Relaxed structures from a DFT study of the reaction O-H* + WF6 → O-WF5* + HF (first ligand exchange) on hydroxylated wurtzite ZnO(0001), with 5.6 bridging OH per nm²

They can include metastable forms and reference structures, such as a clean host or a free molecule. Learned potentials proposed many of the starting structures, and made any amorphous part.

A slab (F5H11O54WZn48), relaxed in r2SCAN+rVV10 with the first 54 atoms held:
119
Lattice="11.174 0 0 -5.587 9.677 0 0 0 27.5" pbc="T T F"
H 0.863 1.576 6
H 6.45 1.576 6
H 0.863 4.802 6
H 6.45 4.801 6
H 0.863 8.027 6
H 6.45 8.027 6
O 0.86 1.577 6.964
O 6.447 1.577 6.964
O 3.672 3.197 6.997
O 9.259 3.197 6.997
O 0.86 4.803 6.964
O 6.447 4.803 6.964
O -1.915 6.423 6.997
O 3.672 6.423 6.997
O 0.86 8.028 6.964
O 6.447 8.029 6.964
O -1.915 9.648 6.997
O 3.672 9.649 6.997
Zn 4.475 1.585 7.592
Zn 10.062 1.585 7.592
Zn 1.898 3.19 7.625
Zn 7.486 3.19 7.625
Zn -1.112 4.81 7.592
Zn 4.475 4.81 7.592
Zn -3.689 6.416 7.625
Zn 1.899 6.416 7.625
Zn -1.112 8.036 7.592
Zn 4.475 8.036 7.592
Zn -3.689 9.642 7.625
Zn 1.898 9.642 7.625
O 4.606 1.587 9.586
O 10.193 1.587 9.586
O 1.751 3.179 9.559
O 7.339 3.179 9.559
O -0.981 4.812 9.586
O 4.606 4.812 9.586
O 1.752 6.405 9.559
O 7.339 6.405 9.559
O -0.981 8.038 9.586
O 4.606 8.038 9.586
O -3.836 9.63 9.559
O 1.751 9.63 9.559
Zn 3.638 3.2 10.166
Zn 9.225 3.2 10.166
Zn -1.949 6.425 10.166
Zn 3.638 6.425 10.166
Zn -1.949 9.651 10.166
Zn 3.638 9.651 10.166
Zn 0.864 1.565 10.272
Zn 6.451 1.565 10.272
Zn 0.864 4.791 10.272
Zn 6.451 4.79 10.272
Zn 0.864 8.016 10.272
Zn 6.451 8.016 10.272
O 3.613 3.17 12.124
O 9.2 3.221 12.129
O -2.002 6.435 12.132
O 3.59 6.417 12.141
O -1.999 9.622 12.131
O 3.585 9.649 12.144
O 0.861 1.571 12.211
O 6.495 1.591 12.237
O 0.902 4.784 12.242
O 6.45 4.799 12.21
O 6.424 8.027 12.2
O 0.9 8.028 12.256
Zn 4.572 1.553 12.68
Zn 10.133 1.588 12.711
Zn -1.02 4.835 12.699
Zn 4.55 4.8 12.712
Zn -1.02 8.028 12.73
Zn 4.544 8.034 12.76
Zn 1.81 3.142 12.908
Zn 7.395 3.23 12.923
Zn 7.329 6.429 12.903
Zn -3.839 9.62 12.905
Zn 1.797 6.399 12.951
Zn 1.793 9.658 12.962
O 4.598 1.476 14.61
O 10.088 1.637 14.64
O 4.502 4.753 14.637
O -0.986 4.914 14.64
O -0.985 8.017 14.679
O 4.482 8.037 14.684
O 1.867 3.063 14.907
O 7.45 3.308 14.917
O 7.288 6.437 14.851
O -3.868 9.619 14.856
O 7.362 0.036 15.025
O 1.786 6.344 15.003
Zn -1.991 9.613 15.244
Zn 3.774 3.094 15.337
Zn -1.823 3.289 15.345
Zn -2.014 6.453 15.259
Zn 9.315 0.001 15.385
Zn 6.364 1.718 15.439
Zn 0.809 4.657 15.394
Zn 3.735 6.389 15.378
Zn 0.805 8.029 15.462
Zn 0.681 1.526 15.559
Zn 6.263 4.853 15.579
Zn 6.295 8.031 15.735
O 10.884 0.042 16.71
O 5.366 3.058 16.662
O -0.22 3.362 16.677
O 5.291 6.359 16.711
O -1.424 9.527 17.119
O -1.674 6.459 17.225
F 0.4 7.823 17.387
F -3.37 8.035 17.411
H -0.929 5.912 17.509
H 5.257 2.869 17.6
H -0.268 3.372 17.638
H 10.851 0.041 17.671
H 5.242 6.341 17.671
W -1.529 8.184 18.264
F -0.414 9.239 19.342
F -0.772 6.839 19.415
F -2.736 8.553 19.619
